Relaxed structures from a DFT study of these cases:
- dichlorodimethylsilane adsorbed on methylated amorphous SiO2 (a model of SiOCH), with 2.8 Si-CH3 and 1.4 OH per nm²
- the reaction O-H* + SiMe2Cl2 → O-SiMe2Cl* + HCl (SiMe2Cl2 = dichlorodimethylsilane) on methylated amorphous SiO2 (a model of SiOCH), with 2.8 Si-CH3 and 1.4 OH per nm²

They can include metastable forms and reference structures, such as a clean host or a free molecule. Learned potentials proposed many of the starting structures, and made any amorphous part.

A slab (C6Cl2H26O56Si30), relaxed in r2SCAN+rVV10 with the first 34 atoms held:
120
Lattice="12.0481 0 0 -0.1842 12.0409 0 0 0 30" pbc="T T F"
H 6.495 8.504 6
H 1.397 2.37 6.221
H 5.891 4.253 6.189
H 11.44 11.547 6.236
O 0.269 11.59 6.618
O 0.771 2.226 6.933
O 8.161 3.645 7.092
H 10.634 4.226 7.212
Si 6.606 3.958 7.436
Si 6.571 8.685 7.449
Si 0.771 0.764 7.654
O 7.192 10.182 7.744
H 2.94 4.14 7.884
Si 9.444 3.98 8.027
O 5.941 2.668 8.148
O 7.549 7.546 8.092
O 5.076 8.57 8.086
O 2.237 0.405 8.21
O 6.488 5.182 8.481
O 9.145 0.083 8.704
O 11.695 0.874 8.784
O 9.067 5.368 8.81
O 3.884 10.753 8.875
O 9.703 2.679 8.951
Si 7.654 6.183 8.968
Si 7.948 10.878 9
Si 3.326 0.06 9.346
Si 10.2 1.178 9.301
Si 4.285 9.267 9.312
O 8.806 9.659 9.647
O 2.968 8.441 9.835
O 6.863 11.426 10.101
O 5.329 9.28 10.562
O 2.308 11.819 10.685
Si 3.017 4.3 9.331
O 3.023 5.895 9.467
O 4.474 1.162 9.662
Si 5.368 2.513 9.671
O 4.383 3.742 9.992
O 1.799 3.61 10.153
O 7.305 6.464 10.515
Si 2.853 7.024 10.58
O 6.536 2.622 10.813
O 10.325 1.087 10.904
Si 9.202 9.478 11.211
O 1.411 6.788 11.287
O 11.726 3.259 11.546
O 10.683 10.022 11.467
O 4.135 7.036 11.587
Si 1.297 3.321 11.667
O 9.019 7.965 11.719
Si 7.094 11.467 11.715
Si 10.466 2.331 11.931
O 9.041 3.155 11.87
Si 4.971 8.403 11.919
Si 7.58 2.411 12.04
Si 7.674 7.089 11.952
Si 2 0.297 12.128
O 7.937 0.845 12.069
O 8.176 10.348 12.095
O 1.968 1.932 12.206
O 0.308 11.842 12.328
O 6.411 7.967 12.518
O 1.68 4.576 12.651
O 5.864 11.272 12.745
Si 1.153 6.126 12.752
Si 11.433 10.606 12.772
O 3.984 9.254 12.872
O 7.994 5.957 13.033
O 11.69 6.14 13.346
O 0.286 9.365 13.274
O 2.729 11.62 13.258
O 10.757 1.815 13.422
O 7.079 2.76 13.543
H 9.218 3.895 13.749
O 1.927 7.175 13.741
O 10.383 11.231 13.855
Si 3.351 10.284 13.953
Si 1.132 8.485 14.343
Si 5.963 11.256 14.411
Si 10.32 0.678 14.494
O 9.169 4.285 14.632
Si 8.494 5.776 14.576
H 7.037 9.116 14.719
H 8.266 10.372 14.72
O 6.228 0.737 14.931
O 8.788 1.025 14.864
Si 7.383 1.875 14.92
Si 11.29 6.497 14.925
O 9.699 6.821 14.943
O 2.267 9.5 14.878
O 4.519 10.74 14.949
H 1.661 1.892 15.002
H 3.424 1.716 15.099
C 7.261 10.13 15.054
H 6.22 5.48 15.437
O 0.049 7.87 15.372
C 2.548 2.159 15.58
H 2.657 3.244 15.564
H 11.492 4.172 15.68
C 7.097 6.057 15.732
H 6.826 7.115 15.715
O 11.287 0.703 15.788
C 11.828 5.143 16.043
H 0.87 5.132 16.119
H 7.237 10.145 16.147
H 11.271 1.426 16.424
C 7.234 2.784 16.502
H 6.324 3.382 16.538
H 8.09 3.419 16.709
H 7.354 5.8 16.76
H 1.167 11.39 16.94
H 11.439 5.285 17.054
H 2.931 11.245 17.056
Si 2.39 1.523 17.304
H 7.15 2.032 17.29
C 2.053 11.739 17.475
Cl 0.711 2.399 18.175
Cl 4.007 2.18 18.403
H 1.961 11.457 18.525

A slab (C6Cl2H26O56Si30), relaxed in r2SCAN+rVV10 with the first 34 atoms held:
120
Lattice="12.0481 0 0 -0.1842 12.0409 0 0 0 30" pbc="T T F"
H 6.495 8.504 6
H 1.397 2.37 6.221
H 5.891 4.253 6.189
H 11.44 11.547 6.236
O 0.269 11.59 6.618
O 0.771 2.226 6.933
O 8.161 3.645 7.092
H 10.634 4.226 7.212
Si 6.606 3.958 7.436
Si 6.571 8.685 7.449
Si 0.771 0.764 7.654
O 7.192 10.182 7.744
H 2.94 4.14 7.884
Si 9.444 3.98 8.027
O 5.941 2.668 8.148
O 7.549 7.546 8.092
O 5.076 8.57 8.086
O 2.237 0.405 8.21
O 6.488 5.182 8.481
O 9.145 0.083 8.704
O 11.695 0.874 8.784
O 9.067 5.368 8.81
O 3.884 10.753 8.875
O 9.703 2.679 8.951
Si 7.654 6.183 8.968
Si 7.948 10.878 9
Si 3.326 0.06 9.346
Si 10.2 1.178 9.301
Si 4.285 9.267 9.312
O 8.806 9.659 9.647
O 2.968 8.441 9.835
O 6.863 11.426 10.101
O 5.329 9.28 10.562
O 2.308 11.819 10.685
Si 3.018 4.303 9.33
O 3.028 5.898 9.468
O 4.475 1.162 9.662
Si 5.368 2.513 9.671
O 4.381 3.74 9.992
O 1.795 3.619 10.148
O 7.306 6.464 10.516
Si 2.853 7.024 10.582
O 6.535 2.623 10.814
O 10.327 1.089 10.904
Si 9.202 9.478 11.211
O 1.412 6.787 11.29
O 11.725 3.264 11.544
O 10.683 10.025 11.467
O 4.134 7.038 11.591
Si 1.296 3.324 11.662
O 9.021 7.965 11.72
Si 7.096 11.469 11.715
Si 10.468 2.332 11.931
O 9.042 3.156 11.872
Si 4.972 8.405 11.922
Si 7.581 2.412 12.04
Si 7.675 7.09 11.953
Si 2 0.298 12.126
O 7.942 0.847 12.065
O 8.174 10.348 12.095
O 1.968 1.933 12.191
O 0.308 11.843 12.331
O 6.413 7.967 12.517
O 1.681 4.575 12.652
O 5.866 11.284 12.749
Si 1.156 6.127 12.757
Si 11.433 10.606 12.773
O 3.991 9.257 12.879
O 7.996 5.958 13.034
O 0.285 9.364 13.273
O 2.734 11.62 13.25
O 10.762 1.818 13.423
O 11.695 6.134 13.355
O 7.078 2.756 13.544
H 9.226 3.899 13.742
O 1.928 7.18 13.742
O 10.382 11.231 13.854
Si 3.353 10.289 13.957
Si 1.133 8.49 14.346
Si 5.963 11.26 14.414
Si 10.328 0.679 14.493
O 9.172 4.282 14.628
Si 8.495 5.773 14.577
H 7.036 9.118 14.715
H 8.266 10.374 14.725
H 3.263 2.061 14.765
O 6.233 0.74 14.947
O 8.793 1.023 14.857
Si 7.393 1.875 14.92
Si 11.292 6.499 14.933
O 9.7 6.817 14.948
O 2.265 9.509 14.881
H 1.772 2.996 14.96
O 4.519 10.749 14.952
C 7.259 10.131 15.055
H 1.748 1.239 15.185
C 2.338 2.145 15.34
H 6.225 5.454 15.449
O 0.049 7.873 15.374
H 11.472 4.183 15.722
C 7.097 6.045 15.734
H 6.81 7.098 15.707
O 11.29 0.696 15.789
H 0.876 5.131 16.118
C 11.832 5.153 16.062
H 7.232 10.14 16.147
H 11.344 1.451 16.38
C 7.254 2.78 16.507
H 6.338 3.368 16.564
H 8.105 3.426 16.701
H 7.359 5.802 16.764
Si 2.729 2.329 17.127
H 11.465 5.32 17.077
H 4.73 0.949 17.233
H 7.205 2.023 17.295
Cl 3.635 4.165 17.418
H 3.302 0.034 17.728
C 3.805 1 17.812
Cl 0.95 2.377 18.198
H 4.047 1.18 18.86

A slab (C6Cl2H26O56Si30), relaxed in r2SCAN+rVV10 with the first 34 atoms held:
120
Lattice="12.0481 0 0 -0.1842 12.0409 0 0 0 30" pbc="T T F"
H 6.495 8.504 6
H 1.397 2.37 6.221
H 5.891 4.253 6.189
H 11.44 11.547 6.236
O 0.269 11.59 6.618
O 0.771 2.226 6.933
O 8.161 3.645 7.092
H 10.634 4.226 7.212
Si 6.606 3.958 7.436
Si 6.571 8.685 7.449
Si 0.771 0.764 7.654
O 7.192 10.182 7.744
H 2.94 4.14 7.884
Si 9.444 3.98 8.027
O 5.941 2.668 8.148
O 7.549 7.546 8.092
O 5.076 8.57 8.086
O 2.237 0.405 8.21
O 6.488 5.182 8.481
O 9.145 0.083 8.704
O 11.695 0.874 8.784
O 9.067 5.368 8.81
O 3.884 10.753 8.875
O 9.703 2.679 8.951
Si 7.654 6.183 8.968
Si 7.948 10.878 9
Si 3.326 0.06 9.346
Si 10.2 1.178 9.301
Si 4.285 9.267 9.312
O 8.806 9.659 9.647
O 2.968 8.441 9.835
O 6.863 11.426 10.101
O 5.329 9.28 10.562
O 2.308 11.819 10.685
Si 3.015 4.298 9.33
O 3.018 5.893 9.468
O 4.473 1.163 9.663
Si 5.367 2.515 9.669
O 4.381 3.743 9.991
O 1.799 3.599 10.148
O 7.304 6.467 10.515
Si 2.852 7.023 10.58
O 6.538 2.634 10.805
O 10.322 1.082 10.903
Si 9.2 9.484 11.214
O 1.409 6.785 11.284
O 11.726 3.25 11.542
O 10.677 10.03 11.487
O 4.134 7.035 11.586
Si 1.296 3.311 11.662
O 9.016 7.971 11.721
Si 7.09 11.471 11.715
Si 10.466 2.323 11.933
O 9.043 3.153 11.876
Si 4.968 8.405 11.92
Si 7.576 2.418 12.035
Si 7.671 7.094 11.951
Si 2.005 0.291 12.132
O 7.928 0.853 12.058
O 8.178 10.358 12.098
O 1.968 1.926 12.213
O 0.314 11.833 12.332
O 6.408 7.969 12.519
O 1.68 4.566 12.645
Si 1.151 6.115 12.745
O 5.862 11.272 12.746
Si 11.439 10.602 12.789
O 3.978 9.255 12.867
O 7.994 5.961 13.03
O 11.688 6.129 13.339
O 0.287 9.352 13.279
O 2.731 11.617 13.267
O 10.765 1.804 13.42
O 7.061 2.771 13.532
H 9.213 3.893 13.726
O 1.929 7.154 13.739
O 10.428 11.234 13.908
Si 3.353 10.279 13.963
Si 1.137 8.467 14.341
Si 5.959 11.262 14.413
Si 10.307 0.694 14.51
O 9.172 4.278 14.612
Si 8.496 5.767 14.57
H 8.268 10.378 14.704
O 8.755 1.007 14.805
H 7.031 9.13 14.764
O 6.2 0.75 14.92
Si 7.369 1.875 14.903
Si 11.292 6.48 14.92
O 9.703 6.807 14.949
O 2.274 9.474 14.876
H 2.019 2.542 14.954
O 4.527 10.724 14.951
H 3.684 1.943 15.082
C 7.268 10.152 15.064
H 6.224 5.462 15.425
O 0.055 7.848 15.371
C 2.908 2.522 15.589
H 3.264 3.548 15.708
H 11.439 4.156 15.716
C 7.097 6.042 15.726
H 6.821 7.099 15.709
O 11.111 0.909 15.892
H 0.881 5.071 16.037
C 11.836 5.12 16.033
H 11.893 0.381 16.093
H 7.264 10.199 16.155
C 7.26 2.774 16.493
H 6.353 3.375 16.561
H 8.127 3.401 16.681
H 7.352 5.784 16.754
Cl 1.742 11.847 16.914
H 11.514 5.307 17.06
Si 2.515 1.776 17.229
H 7.199 2.013 17.275
H 0.246 2.58 17.646
C 1.186 2.606 18.201
Cl 4.227 1.692 18.367
H 1.448 3.648 18.399
H 1.043 2.099 19.156

A slab (C6Cl2H26O56Si30), relaxed in r2SCAN+rVV10 with the first 34 atoms held:
120
Lattice="12.0481 0 0 -0.1842 12.0409 0 0 0 30" pbc="T T F"
H 6.495 8.504 6
H 1.397 2.37 6.221
H 5.891 4.253 6.189
H 11.44 11.547 6.236
O 0.269 11.59 6.618
O 0.771 2.226 6.933
O 8.161 3.645 7.092
H 10.634 4.226 7.212
Si 6.606 3.958 7.436
Si 6.571 8.685 7.449
Si 0.771 0.764 7.654
O 7.192 10.182 7.744
H 2.94 4.14 7.884
Si 9.444 3.98 8.027
O 5.941 2.668 8.148
O 7.549 7.546 8.092
O 5.076 8.57 8.086
O 2.237 0.405 8.21
O 6.488 5.182 8.481
O 9.145 0.083 8.704
O 11.695 0.874 8.784
O 9.067 5.368 8.81
O 3.884 10.753 8.875
O 9.703 2.679 8.951
Si 7.654 6.183 8.968
Si 7.948 10.878 9
Si 3.326 0.06 9.346
Si 10.2 1.178 9.301
Si 4.285 9.267 9.312
O 8.806 9.659 9.647
O 2.968 8.441 9.835
O 6.863 11.426 10.101
O 5.329 9.28 10.562
O 2.308 11.819 10.685
Si 3.018 4.304 9.33
O 3.022 5.898 9.469
O 4.474 1.163 9.662
Si 5.367 2.514 9.671
O 4.383 3.744 9.991
O 1.799 3.614 10.148
O 7.307 6.463 10.516
Si 2.851 7.025 10.584
O 6.534 2.626 10.816
O 10.329 1.089 10.903
Si 9.2 9.481 11.213
O 1.411 6.787 11.294
O 11.727 3.268 11.538
O 10.678 10.03 11.477
O 4.134 7.037 11.589
Si 1.298 3.323 11.662
O 9.02 7.967 11.719
Si 7.095 11.471 11.715
Si 10.47 2.338 11.922
O 9.043 3.159 11.865
Si 4.972 8.403 11.921
Si 7.584 2.412 12.037
Si 7.676 7.089 11.953
Si 2.001 0.298 12.127
O 7.945 0.848 12.056
O 8.171 10.349 12.097
O 1.967 1.932 12.194
O 0.309 11.84 12.331
O 6.412 7.966 12.516
O 1.687 4.574 12.65
O 5.865 11.289 12.748
Si 1.16 6.123 12.762
Si 11.436 10.606 12.78
O 3.99 9.256 12.878
O 8.001 5.961 13.036
O 0.284 9.36 13.277
O 2.733 11.618 13.251
O 10.765 1.821 13.41
O 11.701 6.126 13.367
O 7.088 2.751 13.545
H 9.236 3.902 13.733
O 1.932 7.178 13.745
O 10.401 11.235 13.879
Si 3.351 10.287 13.957
Si 1.134 8.484 14.348
Si 5.958 11.261 14.414
Si 10.329 0.7 14.486
O 9.183 4.281 14.62
Si 8.502 5.77 14.578
H 7.037 9.119 14.686
H 8.261 10.379 14.737
O 8.78 0.98 14.836
H 3.241 2.117 14.769
O 6.228 0.74 14.949
Si 7.399 1.864 14.918
Si 11.298 6.487 14.946
O 2.262 9.509 14.882
O 9.706 6.814 14.954
C 7.252 10.125 15.049
O 4.517 10.747 14.952
H 1.719 2.977 15.071
H 1.787 1.224 15.267
C 2.349 2.15 15.4
H 6.236 5.43 15.447
O 0.051 7.87 15.378
C 7.099 6.032 15.732
H 6.799 7.082 15.699
O 11.294 0.944 15.761
H 11.49 4.17 15.772
C 11.838 5.153 16.089
H 7.207 10.11 16.141
H 0.881 5.143 16.151
C 7.301 2.765 16.51
H 11.122 0.531 16.607
H 6.398 3.369 16.587
H 8.17 3.392 16.69
H 7.361 5.798 16.764
H 4.866 0.975 17.111
H 11.466 5.336 17.099
Si 2.842 2.334 17.162
H 7.252 2.006 17.296
Cl 3.741 4.187 17.39
H 3.495 0.051 17.729
C 3.992 1.024 17.764
Cl 1.161 2.343 18.364
H 4.316 1.214 18.788

A slab (C6Cl2H26O56Si30), relaxed in r2SCAN+rVV10 with the first 34 atoms held:
120
Lattice="12.0481 0 0 -0.1842 12.0409 0 0 0 30" pbc="T T F"
H 6.495 8.504 6
H 1.397 2.37 6.221
H 5.891 4.253 6.189
H 11.44 11.547 6.236
O 0.269 11.59 6.618
O 0.771 2.226 6.933
O 8.161 3.645 7.092
H 10.634 4.226 7.212
Si 6.606 3.958 7.436
Si 6.571 8.685 7.449
Si 0.771 0.764 7.654
O 7.192 10.182 7.744
H 2.94 4.14 7.884
Si 9.444 3.98 8.027
O 5.941 2.668 8.148
O 7.549 7.546 8.092
O 5.076 8.57 8.086
O 2.237 0.405 8.21
O 6.488 5.182 8.481
O 9.145 0.083 8.704
O 11.695 0.874 8.784
O 9.067 5.368 8.81
O 3.884 10.753 8.875
O 9.703 2.679 8.951
Si 7.654 6.183 8.968
Si 7.948 10.878 9
Si 3.326 0.06 9.346
Si 10.2 1.178 9.301
Si 4.285 9.267 9.312
O 8.806 9.659 9.647
O 2.968 8.441 9.835
O 6.863 11.426 10.101
O 5.329 9.28 10.562
O 2.308 11.819 10.685
Si 3.017 4.3 9.331
O 3.021 5.895 9.468
O 4.474 1.162 9.662
Si 5.368 2.513 9.671
O 4.383 3.742 9.992
O 1.8 3.61 10.153
O 7.304 6.465 10.515
Si 2.852 7.024 10.581
O 6.536 2.623 10.814
O 10.325 1.086 10.904
Si 9.203 9.478 11.211
O 1.41 6.789 11.288
O 11.726 3.259 11.546
O 10.685 10.02 11.465
O 4.135 7.035 11.587
Si 1.297 3.321 11.668
O 9.02 7.965 11.719
Si 7.095 11.466 11.715
Si 10.467 2.329 11.931
O 9.042 3.154 11.871
Si 4.971 8.403 11.92
Si 7.58 2.411 12.041
Si 7.674 7.089 11.952
Si 2 0.297 12.128
O 7.937 0.845 12.068
O 8.178 10.349 12.094
O 1.968 1.931 12.206
O 0.308 11.84 12.327
O 6.411 7.966 12.517
O 1.68 4.576 12.652
O 5.865 11.27 12.746
Si 1.154 6.126 12.753
Si 11.434 10.604 12.77
O 3.984 9.254 12.872
O 7.996 5.956 13.03
O 11.69 6.141 13.346
O 0.288 9.363 13.272
O 2.73 11.62 13.258
O 10.758 1.812 13.422
O 7.081 2.759 13.545
H 9.222 3.894 13.744
O 1.927 7.173 13.744
O 10.384 11.228 13.853
Si 3.351 10.284 13.953
Si 1.132 8.485 14.343
Si 5.964 11.255 14.412
Si 10.322 0.675 14.493
O 9.178 4.285 14.627
Si 8.496 5.773 14.573
H 7.04 9.115 14.724
H 8.268 10.373 14.724
O 6.228 0.737 14.932
O 8.789 1.021 14.86
Si 7.386 1.872 14.921
Si 11.289 6.498 14.926
O 9.697 6.821 14.942
O 2.266 9.501 14.879
O 4.52 10.737 14.949
H 1.651 1.905 14.999
H 3.416 1.752 15.089
C 7.262 10.131 15.057
H 6.228 5.446 15.43
O 0.046 7.871 15.371
H 2.632 3.274 15.548
C 2.537 2.187 15.572
H 11.524 4.169 15.66
C 7.091 6.046 15.722
H 6.797 7.097 15.685
O 11.289 0.699 15.787
C 11.825 5.142 16.045
H 7.236 10.149 16.149
H 0.864 5.156 16.155
H 11.274 1.421 16.423
C 7.246 2.78 16.505
H 6.327 3.362 16.559
H 8.096 3.428 16.699
H 7.345 5.811 16.756
H 1.224 11.397 16.937
H 11.4 5.262 17.044
H 2.991 11.297 17.059
Si 2.394 1.557 17.299
H 7.19 2.025 17.293
C 2.099 11.769 17.474
Cl 0.699 2.4 18.171
Cl 3.998 2.252 18.393
H 2.011 11.488 18.524

A slab (C6Cl2H26O56Si30), relaxed in r2SCAN+rVV10 with the first 34 atoms held:
120
Lattice="12.0481 0 0 -0.1842 12.0409 0 0 0 30" pbc="T T F"
H 6.495 8.504 6
H 1.397 2.37 6.221
H 5.891 4.253 6.189
H 11.44 11.547 6.236
O 0.269 11.59 6.618
O 0.771 2.226 6.933
O 8.161 3.645 7.092
H 10.634 4.226 7.212
Si 6.606 3.958 7.436
Si 6.571 8.685 7.449
Si 0.771 0.764 7.654
O 7.192 10.182 7.744
H 2.94 4.14 7.884
Si 9.444 3.98 8.027
O 5.941 2.668 8.148
O 7.549 7.546 8.092
O 5.076 8.57 8.086
O 2.237 0.405 8.21
O 6.488 5.182 8.481
O 9.145 0.083 8.704
O 11.695 0.874 8.784
O 9.067 5.368 8.81
O 3.884 10.753 8.875
O 9.703 2.679 8.951
Si 7.654 6.183 8.968
Si 7.948 10.878 9
Si 3.326 0.06 9.346
Si 10.2 1.178 9.301
Si 4.285 9.267 9.312
O 8.806 9.659 9.647
O 2.968 8.441 9.835
O 6.863 11.426 10.101
O 5.329 9.28 10.562
O 2.308 11.819 10.685
Si 3.014 4.302 9.329
O 3.018 5.897 9.466
O 4.474 1.163 9.665
Si 5.366 2.517 9.669
O 4.377 3.743 9.991
O 1.795 3.611 10.148
O 7.308 6.466 10.516
Si 2.852 7.024 10.582
O 6.539 2.644 10.804
O 10.33 1.089 10.905
Si 9.198 9.487 11.216
O 1.412 6.784 11.292
O 10.673 10.04 11.488
O 11.729 3.259 11.553
O 4.137 7.034 11.586
Si 1.3 3.319 11.664
O 9.02 7.972 11.721
Si 7.089 11.474 11.715
Si 10.474 2.325 11.94
O 9.049 3.153 11.887
Si 4.974 8.401 11.92
O 7.933 0.857 12.036
Si 7.578 2.42 12.032
Si 7.678 7.093 11.952
Si 2.002 0.294 12.125
O 8.17 10.356 12.099
O 1.972 1.929 12.198
O 0.313 11.838 12.336
O 6.414 7.968 12.518
O 1.693 4.57 12.651
Si 1.163 6.12 12.76
Si 11.436 10.607 12.793
O 5.863 11.293 12.753
O 3.991 9.25 12.878
O 8.003 5.962 13.031
O 0.283 9.355 13.28
O 2.732 11.61 13.25
O 10.781 1.805 13.429
O 11.704 6.119 13.363
O 7.055 2.761 13.53
H 9.226 3.902 13.698
O 1.935 7.174 13.744
O 10.427 11.24 13.909
Si 3.351 10.278 13.957
Si 1.133 8.478 14.35
Si 5.948 11.276 14.42
Si 10.294 0.696 14.509
O 9.187 4.27 14.592
Si 8.506 5.758 14.571
O 8.724 0.956 14.747
H 3.488 2.169 14.732
H 8.246 10.361 14.704
H 6.99 9.132 14.779
O 6.182 0.763 14.945
Si 7.375 1.867 14.896
Si 11.301 6.476 14.943
O 2.261 9.504 14.883
H 1.891 2.892 14.99
O 9.709 6.799 14.955
O 4.509 10.745 14.955
H 2.125 1.136 15.138
C 7.245 10.152 15.071
C 2.576 2.113 15.33
H 6.239 5.414 15.436
O 0.055 7.855 15.379
C 7.103 6.013 15.727
H 6.805 7.063 15.701
H 11.452 4.16 15.764
O 10.994 0.904 15.943
H 11.913 1.136 16.084
H 0.884 5.089 16.106
C 11.84 5.13 16.075
H 7.25 10.203 16.163
C 7.336 2.752 16.499
H 6.435 3.354 16.621
H 8.21 3.377 16.652
H 7.365 5.771 16.757
Si 2.956 2.284 17.124
H 11.5 5.322 17.095
H 5.015 0.986 17.227
H 7.327 1.983 17.276
Cl 3.752 4.161 17.448
H 3.623 0.011 17.7
C 4.086 0.995 17.799
Cl 1.156 2.195 18.141
H 4.311 1.174 18.851

A slab (C4H20O56Si29), relaxed in r2SCAN+rVV10 with the first 34 atoms held:
109
Lattice="12.0481 0 0 -0.1842 12.0409 0 0 0 30" pbc="T T F"
H 6.495 8.504 6
H 1.397 2.37 6.221
H 5.891 4.253 6.189
H 11.44 11.547 6.236
O 0.269 11.59 6.618
O 0.771 2.226 6.933
O 8.161 3.645 7.092
H 10.634 4.226 7.212
Si 6.606 3.958 7.436
Si 6.571 8.685 7.449
Si 0.771 0.764 7.654
O 7.192 10.182 7.744
H 2.94 4.14 7.884
Si 9.444 3.98 8.027
O 5.941 2.668 8.148
O 7.549 7.546 8.092
O 5.076 8.57 8.086
O 2.237 0.405 8.21
O 6.488 5.182 8.481
O 9.145 0.083 8.704
O 11.695 0.874 8.784
O 9.067 5.368 8.81
O 3.884 10.753 8.875
O 9.703 2.679 8.951
Si 7.654 6.183 8.968
Si 7.948 10.878 9
Si 3.326 0.06 9.346
Si 10.2 1.178 9.301
Si 4.285 9.267 9.312
O 8.806 9.659 9.647
O 2.968 8.441 9.835
O 6.863 11.426 10.101
O 5.329 9.28 10.562
O 2.308 11.819 10.685
Si 3.015 4.298 9.331
O 3.014 5.893 9.468
O 4.473 1.163 9.661
Si 5.366 2.514 9.669
O 4.383 3.745 9.99
O 1.801 3.6 10.151
O 7.306 6.463 10.516
Si 2.851 7.024 10.58
O 6.536 2.625 10.809
O 10.322 1.086 10.904
Si 9.204 9.48 11.212
O 1.409 6.792 11.288
O 11.727 3.258 11.543
O 10.684 10.023 11.476
O 4.137 7.032 11.583
Si 1.298 3.315 11.667
O 9.018 7.967 11.72
Si 7.093 11.466 11.714
Si 10.465 2.333 11.926
O 9.039 3.156 11.867
Si 4.968 8.402 11.919
Si 7.578 2.413 12.036
Si 7.674 7.091 11.951
Si 2.005 0.293 12.134
O 7.931 0.846 12.07
O 8.18 10.353 12.095
O 1.966 1.928 12.213
O 0.313 11.833 12.331
O 6.409 7.965 12.518
O 1.681 4.575 12.645
O 5.863 11.261 12.741
Si 1.156 6.123 12.751
Si 11.436 10.603 12.782
O 3.975 9.248 12.869
O 8.001 5.959 13.032
O 11.692 6.131 13.348
O 0.274 9.354 13.289
O 2.736 11.614 13.26
O 10.753 1.818 13.418
O 7.074 2.764 13.538
O 1.926 7.169 13.744
H 9.212 3.884 13.753
O 10.394 11.236 13.872
Si 3.352 10.279 13.96
Si 1.133 8.479 14.351
Si 5.964 11.243 14.406
Si 10.317 0.686 14.492
O 9.168 4.279 14.634
Si 8.497 5.772 14.574
H 7.059 9.113 14.713
H 8.278 10.378 14.715
O 6.227 0.726 14.919
O 8.781 1.03 14.855
Si 7.372 1.868 14.906
Si 11.296 6.484 14.927
O 2.265 9.496 14.883
O 4.531 10.713 14.949
O 9.705 6.809 14.954
C 7.274 10.129 15.048
H 6.227 5.458 15.43
O 0.057 7.849 15.383
H 11.51 4.152 15.638
C 7.093 6.053 15.723
H 6.805 7.105 15.686
O 11.257 0.75 15.807
C 11.829 5.114 16.037
H 0.87 5.117 16.131
H 7.249 10.143 16.141
H 11.185 1.519 16.374
C 7.21 2.774 16.492
H 6.286 3.351 16.53
H 8.049 3.434 16.696
H 7.348 5.816 16.756
H 11.409 5.236 17.037
H 7.155 2.019 17.28

A slab (C4H20O56Si29), relaxed in r2SCAN+rVV10 with the first 34 atoms held:
109
Lattice="12.0481 0 0 -0.1842 12.0409 0 0 0 30" pbc="T T F"
H 6.495 8.504 6
H 1.397 2.37 6.221
H 5.891 4.253 6.189
H 11.44 11.547 6.236
O 0.269 11.59 6.618
O 0.771 2.226 6.933
O 8.161 3.645 7.092
H 10.634 4.226 7.212
Si 6.606 3.958 7.436
Si 6.571 8.685 7.449
Si 0.771 0.764 7.654
O 7.192 10.182 7.744
H 2.94 4.14 7.884
Si 9.444 3.98 8.027
O 5.941 2.668 8.148
O 7.549 7.546 8.092
O 5.076 8.57 8.086
O 2.237 0.405 8.21
O 6.488 5.182 8.481
O 9.145 0.083 8.704
O 11.695 0.874 8.784
O 9.067 5.368 8.81
O 3.884 10.753 8.875
O 9.703 2.679 8.951
Si 7.654 6.183 8.968
Si 7.948 10.878 9
Si 3.326 0.06 9.346
Si 10.2 1.178 9.301
Si 4.285 9.267 9.312
O 8.806 9.659 9.647
O 2.968 8.441 9.835
O 6.863 11.426 10.101
O 5.329 9.28 10.562
O 2.308 11.819 10.685
Si 3.013 4.297 9.332
O 3.008 5.892 9.471
O 4.473 1.164 9.663
Si 5.367 2.515 9.67
O 4.382 3.745 9.99
O 1.799 3.596 10.151
O 7.307 6.466 10.516
Si 2.849 7.024 10.582
O 6.538 2.629 10.808
O 10.325 1.085 10.903
Si 9.203 9.481 11.211
O 1.409 6.794 11.295
O 10.683 10.027 11.473
O 11.729 3.255 11.551
O 4.137 7.033 11.582
Si 1.3 3.314 11.668
O 9.019 7.969 11.721
Si 7.093 11.467 11.715
Si 10.469 2.325 11.934
O 9.044 3.152 11.876
Si 4.968 8.402 11.918
Si 7.578 2.413 12.038
Si 7.673 7.093 11.953
Si 2.008 0.295 12.132
O 7.932 0.848 12.062
O 8.182 10.356 12.097
O 1.97 1.928 12.215
O 0.318 11.832 12.334
O 6.409 7.969 12.517
O 1.69 4.574 12.643
O 5.865 11.263 12.744
Si 1.161 6.12 12.757
Si 11.442 10.598 12.776
O 3.973 9.249 12.867
O 7.998 5.965 13.036
O 0.286 9.348 13.272
O 2.736 11.62 13.264
O 10.763 1.799 13.42
O 11.702 6.123 13.362
O 7.069 2.76 13.538
H 9.215 3.894 13.739
O 1.936 7.167 13.748
O 10.421 11.225 13.891
Si 3.355 10.281 13.957
Si 1.138 8.476 14.344
Si 5.965 11.247 14.411
Si 10.312 0.683 14.503
O 9.166 4.28 14.624
Si 8.501 5.773 14.576
H 7.049 9.112 14.719
H 8.275 10.371 14.716
O 8.771 1.011 14.83
O 6.222 0.729 14.927
Si 7.375 1.866 14.908
Si 11.301 6.483 14.94
O 2.259 9.506 14.881
O 4.53 10.714 14.949
O 9.71 6.811 14.953
C 7.271 10.127 15.052
H 6.224 5.488 15.436
O 0.059 7.861 15.378
C 7.106 6.056 15.735
H 6.842 7.116 15.727
H 11.409 4.178 15.799
O 11.142 0.86 15.88
H 11.905 0.302 16.03
H 0.877 5.062 16.065
C 11.835 5.141 16.077
H 7.249 10.143 16.144
C 7.24 2.772 16.495
H 6.341 3.387 16.53
H 8.108 3.39 16.702
H 7.363 5.789 16.761
H 11.536 5.371 17.102
H 7.152 2.016 17.279
